Relaxed surfaces of La3MoO6 (R-3)

Miller indices refer to the conventional cell with roughly a = 10.1 Å, c = 11.4 Å. A slab's termination, or an adsorbate's site, needn't be the most stable one. Unless it was free, the lattice is the bulk crystal's, which may come from another functional.

A (01-12) slab with H added as an adsorbate (1 H, 12 La, 4 Mo and 24 O atoms, net moment 1 μB), relaxed in r2SCAN+U with the first 13 atoms held:
41
Lattice="6.9276 0 0 0 10.0996 0 0 0 26.2077" pbc="T T F"
O 6.326 5.994 6.667
La 5.042 7.341 7.708
O 4.136 3.894 7.923
La 6.53 4.167 7.886
O 6.225 1.79 8.351
La 3.905 1.748 8.56
O 3.053 6.906 8.64
O 4.825 9.502 8.982
O 5.493 5.759 9.441
Mo 6.738 0.159 9.484
O 1.923 0.706 9.61
O 1.334 4.322 9.602
Mo 3.408 5.037 9.568
La 2.764 8.574 10.278
O 3.766 3.037 10.541
O 0.362 8.411 10.59
La 0.292 5.966 11.068
La 1.487 2.499 11.188
O 6.436 1.036 11.288
O 2.682 6.245 11.323
O 6.863 3.973 12.256
O 3.699 8.87 12.42
La 4.966 2.567 12.52
La 6.059 9.16 12.581
O 2.68 1.974 13.182
La 3.657 6.529 13.447
O 6.18 6.864 13.395
O 5.038 0.674 14.143
O 4.454 4.328 14.084
O 0.812 9.504 14.183
Mo 2.946 10.082 14.161
Mo 6.528 4.914 14.36
O 1.676 5.519 14.569
La 2.5 3.275 15.101
O 3.028 8.136 15.051
O 0.142 3.082 15.197
La 0.924 7.568 15.482
La 6.784 0.927 15.755
O 2.197 1.112 15.813
O 6.612 8.933 17.072
H 5.846 8.636 17.57

A (01-12) slab with H added as an adsorbate (1 H, 12 La, 4 Mo and 24 O atoms, net moment 1 μB), relaxed in r2SCAN+U with the first 13 atoms held:
41
Lattice="6.9276 0 0 0 10.0996 0 0 0 26.2077" pbc="T T F"
O 6.326 5.994 6.667
La 5.042 7.341 7.708
O 4.136 3.894 7.923
La 6.53 4.167 7.886
O 6.225 1.79 8.351
La 3.905 1.748 8.56
O 3.053 6.906 8.64
O 4.825 9.502 8.982
O 5.493 5.759 9.441
Mo 6.738 0.159 9.484
O 1.923 0.706 9.61
O 1.334 4.322 9.602
Mo 3.408 5.037 9.568
La 2.767 8.576 10.266
O 3.769 3.037 10.548
O 0.368 8.417 10.591
La 0.286 5.967 11.074
La 1.493 2.499 11.2
O 6.442 1.041 11.293
O 2.683 6.257 11.32
O 6.888 3.961 12.272
O 3.695 8.925 12.402
La 4.978 2.594 12.516
La 6.112 9.154 12.596
O 2.681 2.021 13.239
O 6.145 6.844 13.308
La 3.651 6.567 13.449
O 5.033 0.673 14.104
O 4.474 4.356 14.106
Mo 2.993 10.08 14.093
O 0.848 9.58 14.194
Mo 6.562 4.963 14.382
O 1.718 5.548 14.581
La 2.509 3.4 15.098
O 3.126 8.212 15.051
O 0.238 3.134 15.28
La 0.996 7.712 15.671
La 6.653 0.922 15.789
O 2.476 1.074 15.975
H 2.493 0.425 16.686
O 0.203 9.252 16.987

A (01-12) slab with H added as an adsorbate (1 H, 12 La, 4 Mo and 24 O atoms, net moment 1 μB), relaxed in r2SCAN+U with the first 13 atoms held:
41
Lattice="6.9276 0 0 0 10.0996 0 0 0 26.2077" pbc="T T F"
O 6.326 5.994 6.667
La 5.042 7.341 7.708
O 4.136 3.894 7.923
La 6.53 4.167 7.886
O 6.225 1.79 8.351
La 3.905 1.748 8.56
O 3.053 6.906 8.64
O 4.825 9.502 8.982
O 5.493 5.759 9.441
Mo 6.738 0.159 9.484
O 1.923 0.706 9.61
O 1.334 4.322 9.602
Mo 3.408 5.037 9.568
La 2.773 8.58 10.289
O 3.763 3.038 10.538
O 0.372 8.416 10.595
La 0.28 5.972 11.065
La 1.483 2.501 11.18
O 6.435 1.032 11.29
O 2.687 6.244 11.317
O 6.875 3.979 12.255
La 4.977 2.581 12.519
O 3.69 8.848 12.464
La 6.083 9.156 12.605
O 2.674 1.961 13.168
O 6.109 6.858 13.34
La 3.613 6.507 13.423
O 4.435 4.36 14.046
O 5.062 0.711 14.103
Mo 2.977 0.055 14.153
O 0.916 9.443 14.162
Mo 6.524 4.944 14.338
O 1.67 5.568 14.523
La 2.456 3.299 15.098
O 0.147 3.119 15.184
O 3.27 8.26 15.29
La 0.794 7.616 15.616
La 6.767 0.884 15.779
O 2.224 1.138 15.805
H 4.007 8.39 15.905
O 6.406 8.904 16.648

A (01-12) slab with H added as an adsorbate (1 H, 12 La, 4 Mo and 24 O atoms, net moment 1 μB), relaxed in r2SCAN+U with the first 13 atoms held:
41
Lattice="6.9276 0 0 0 10.0996 0 0 0 26.2077" pbc="T T F"
O 6.326 5.994 6.667
La 5.042 7.341 7.708
O 4.136 3.894 7.923
La 6.53 4.167 7.886
O 6.225 1.79 8.351
La 3.905 1.748 8.56
O 3.053 6.906 8.64
O 4.825 9.502 8.982
O 5.493 5.759 9.441
Mo 6.738 0.159 9.484
O 1.923 0.706 9.61
O 1.334 4.322 9.602
Mo 3.408 5.037 9.568
La 2.784 8.589 10.284
O 3.813 3.061 10.526
O 0.378 8.419 10.635
La 1.5 2.494 11.127
La 0.264 5.991 11.1
O 6.428 1.044 11.293
O 2.628 6.291 11.314
O 3.704 8.969 12.436
La 5.01 2.656 12.525
O 0.231 3.888 12.649
La 6.128 9.184 12.69
O 2.738 2 13.024
O 5.916 6.787 13.022
La 3.505 6.739 13.461
O 5.088 0.82 14.101
O 4.324 4.46 14.066
Mo 2.976 0.129 14.15
O 0.878 9.456 14.322
Mo 6.343 5.255 14.439
La 2.221 3.516 14.706
O 1.474 5.887 14.692
O 3.292 8.394 15.162
O 2.12 1.449 15.63
La 6.754 0.937 15.868
O 6.823 3.593 15.865
La 1.324 7.88 16.088
H 6.637 4.005 16.715
O 0.068 9.33 17.125

A (01-12) slab with H added as an adsorbate (1 H, 12 La, 4 Mo and 24 O atoms, net moment 1 μB), relaxed in r2SCAN+U with the first 13 atoms held:
41
Lattice="6.9276 0 0 0 10.0996 0 0 0 26.2077" pbc="T T F"
O 6.326 5.994 6.667
La 5.042 7.341 7.708
O 4.136 3.894 7.923
La 6.53 4.167 7.886
O 6.225 1.79 8.351
La 3.905 1.748 8.56
O 3.053 6.906 8.64
O 4.825 9.502 8.982
O 5.493 5.759 9.441
Mo 6.738 0.159 9.484
O 1.923 0.706 9.61
O 1.334 4.322 9.602
Mo 3.408 5.037 9.568
La 2.783 8.593 10.272
O 3.818 3.061 10.541
O 0.368 8.395 10.606
La 1.509 2.482 11.139
La 0.267 6.007 11.088
O 6.433 1.045 11.295
O 2.609 6.29 11.271
O 3.699 8.943 12.413
La 4.994 2.631 12.576
La 6.113 9.168 12.669
O 0.375 3.816 12.828
O 2.761 1.927 13
O 5.915 6.771 13.023
La 3.482 6.694 13.413
Mo 2.965 0.073 14.146
O 5.087 0.769 14.093
O 4.28 4.436 14.078
Mo 6.321 5.12 14.248
O 0.875 9.388 14.286
O 1.49 5.864 14.54
La 2.117 3.49 14.661
O 3.29 8.316 15.141
O 2.081 1.383 15.603
O 6.733 3.485 15.77
La 6.755 0.834 15.876
La 1.298 7.753 16.01
H 6.425 3.884 16.587
O 0.031 9.173 17.078

A (01-12) slab with H added as an adsorbate (1 H, 12 La, 4 Mo and 24 O atoms, net moment 1 μB), relaxed in r2SCAN+U with the first 13 atoms held:
41
Lattice="6.9276 0 0 0 10.0996 0 0 0 26.2077" pbc="T T F"
O 6.326 5.994 6.667
La 5.042 7.341 7.708
O 4.136 3.894 7.923
La 6.53 4.167 7.886
O 6.225 1.79 8.351
La 3.905 1.748 8.56
O 3.053 6.906 8.64
O 4.825 9.502 8.982
O 5.493 5.759 9.441
Mo 6.738 0.159 9.484
O 1.923 0.706 9.61
O 1.334 4.322 9.602
Mo 3.408 5.037 9.568
La 2.77 8.585 10.278
O 3.785 3.034 10.552
O 0.372 8.425 10.601
La 0.28 5.985 11.063
La 1.501 2.496 11.174
O 6.461 1.016 11.308
O 2.692 6.281 11.308
O 0.015 3.977 12.366
La 4.999 2.554 12.533
O 3.634 9.008 12.452
La 6.103 9.129 12.637
O 2.708 1.857 13.133
O 6.038 6.781 13.125
La 3.599 6.57 13.448
O 4.432 4.349 14.003
O 5.023 0.655 14.159
O 0.858 9.439 14.229
Mo 2.968 10.071 14.199
Mo 6.522 4.974 14.296
O 1.657 5.584 14.519
La 2.443 3.319 14.999
O 3.181 8.323 15.059
O 0.17 3.143 15.177
O 2.363 1.084 15.693
La 6.748 0.88 15.813
H 6.15 5.894 15.837
La 1.023 7.665 15.859
O 0.016 9.14 16.999

A (01-12) slab with H added as an adsorbate (1 H, 12 La, 4 Mo and 24 O atoms, net moment 3 μB), relaxed in r2SCAN+U with the first 13 atoms held:
41
Lattice="6.9276 0 0 0 10.0996 0 0 0 26.2077" pbc="T T F"
O 6.326 5.994 6.667
La 5.042 7.341 7.708
O 4.136 3.894 7.923
La 6.53 4.167 7.886
O 6.225 1.79 8.351
La 3.905 1.748 8.56
O 3.053 6.906 8.64
O 4.825 9.502 8.982
O 5.493 5.759 9.441
Mo 6.738 0.159 9.484
O 1.923 0.706 9.61
O 1.334 4.322 9.602
Mo 3.408 5.037 9.568
La 2.78 8.582 10.285
O 3.771 3.034 10.535
O 0.364 8.419 10.617
La 0.31 5.98 11.054
La 1.496 2.503 11.19
O 6.45 1.023 11.305
O 2.678 6.269 11.298
O 0.004 4.012 12.367
O 3.726 8.888 12.412
La 4.978 2.588 12.508
La 6.087 9.161 12.628
O 2.688 2.038 13.163
O 6.179 6.637 13.331
La 3.594 6.573 13.469
O 5.051 0.727 14.111
O 4.481 4.361 14.055
Mo 2.943 0.007 14.152
O 0.826 9.476 14.175
Mo 6.53 4.906 14.345
O 1.68 5.499 14.451
O 3.083 8.192 15.031
La 2.561 3.352 15.074
O 0.072 3.442 15.336
O 2.185 1.225 15.737
La 0.953 7.611 15.708
La 6.783 0.851 15.83
H 6.022 5.845 15.767
O 6.852 9.101 16.899

A (01-12) slab with H added as an adsorbate (1 H, 12 La, 4 Mo and 24 O atoms, net moment 1 μB), relaxed in r2SCAN+U with the first 13 atoms held:
41
Lattice="6.9276 0 0 0 10.0996 0 0 0 26.2077" pbc="T T F"
O 6.326 5.994 6.667
La 5.042 7.341 7.708
O 4.136 3.894 7.923
La 6.53 4.167 7.886
O 6.225 1.79 8.351
La 3.905 1.748 8.56
O 3.053 6.906 8.64
O 4.825 9.502 8.982
O 5.493 5.759 9.441
Mo 6.738 0.159 9.484
O 1.923 0.706 9.61
O 1.334 4.322 9.602
Mo 3.408 5.037 9.568
La 2.769 8.573 10.277
O 3.759 3.031 10.548
O 0.363 8.412 10.573
La 0.299 5.983 11.064
La 1.484 2.504 11.192
O 6.443 1.038 11.292
O 2.686 6.242 11.312
O 6.865 4.004 12.303
O 3.703 8.86 12.405
La 4.952 2.534 12.522
La 6.058 9.139 12.568
O 2.676 1.96 13.179
O 6.204 6.826 13.342
La 3.678 6.49 13.437
O 5.035 0.653 14.129
O 4.492 4.271 14.115
Mo 2.938 10.044 14.144
O 0.808 9.475 14.158
Mo 6.56 4.819 14.293
O 1.703 5.45 14.482
O 3.031 8.087 15.004
La 2.523 3.242 15.127
O 0.158 3.054 15.21
La 0.898 7.498 15.437
La 6.794 0.881 15.748
O 2.196 1.072 15.802
O 6.601 8.881 17.024
H 5.843 8.518 17.489

A (01-12) slab with H added as an adsorbate (1 H, 12 La, 4 Mo and 24 O atoms, net moment 1 μB), relaxed in r2SCAN+U with the first 13 atoms held:
41
Lattice="6.9276 0 0 0 10.0996 0 0 0 26.2077" pbc="T T F"
O 6.326 5.994 6.667
La 5.042 7.341 7.708
O 4.136 3.894 7.923
La 6.53 4.167 7.886
O 6.225 1.79 8.351
La 3.905 1.748 8.56
O 3.053 6.906 8.64
O 4.825 9.502 8.982
O 5.493 5.759 9.441
Mo 6.738 0.159 9.484
O 1.923 0.706 9.61
O 1.334 4.322 9.602
Mo 3.408 5.037 9.568
La 2.766 8.576 10.278
O 3.764 3.037 10.542
O 0.363 8.412 10.586
La 0.291 5.967 11.067
La 1.486 2.5 11.189
O 6.439 1.037 11.291
O 2.68 6.245 11.32
O 6.867 3.972 12.265
O 3.7 8.874 12.417
La 4.967 2.569 12.516
La 6.062 9.157 12.578
O 2.679 1.974 13.183
La 3.659 6.525 13.44
O 6.183 6.861 13.375
O 5.043 0.679 14.139
O 4.46 4.325 14.087
O 0.818 9.499 14.18
Mo 2.95 10.082 14.156
Mo 6.535 4.92 14.355
O 1.682 5.528 14.552
La 2.504 3.274 15.103
O 3.049 8.138 15.053
O 0.154 3.09 15.207
La 0.944 7.57 15.49
La 6.786 0.931 15.747
O 2.198 1.11 15.811
O 6.594 8.927 17.053
H 5.783 8.618 17.465

A (01-12) slab (12 La, 4 Mo and 24 O atoms), relaxed in r2SCAN+U with the first 13 atoms held:
40
Lattice="6.9276 0 0 0 10.0996 0 0 0 26.2077" pbc="T T F"
O 6.326 5.994 6.667
La 5.042 7.341 7.708
O 4.136 3.894 7.923
La 6.53 4.167 7.886
O 6.225 1.79 8.351
La 3.905 1.748 8.56
O 3.053 6.906 8.64
O 4.825 9.502 8.982
O 5.493 5.759 9.441
Mo 6.738 0.159 9.484
O 1.923 0.706 9.61
O 1.334 4.322 9.602
Mo 3.408 5.037 9.568
La 2.823 8.596 10.299
O 3.774 3.027 10.54
O 0.401 8.438 10.608
La 0.295 6.035 11.014
La 1.511 2.505 11.192
O 6.489 1.021 11.317
O 2.694 6.257 11.314
O 0.007 4.033 12.396
O 3.81 8.9 12.399
La 4.983 2.553 12.518
La 6.206 9.121 12.701
O 6.1 6.714 13.107
O 2.719 2.034 13.177
La 3.682 6.556 13.417
Mo 3.093 0.022 14.145
O 5.169 0.739 14.111
O 4.584 4.348 14.106
Mo 6.695 4.893 14.232
O 1.011 9.399 14.269
O 1.681 5.656 14.728
O 3.454 8.252 15.073
La 2.605 3.313 15.164
O 0.286 3.282 15.389
La 6.9 0.894 15.826
O 2.366 1.166 15.789
La 1.467 7.818 16.007
O 0.186 9.169 17.046
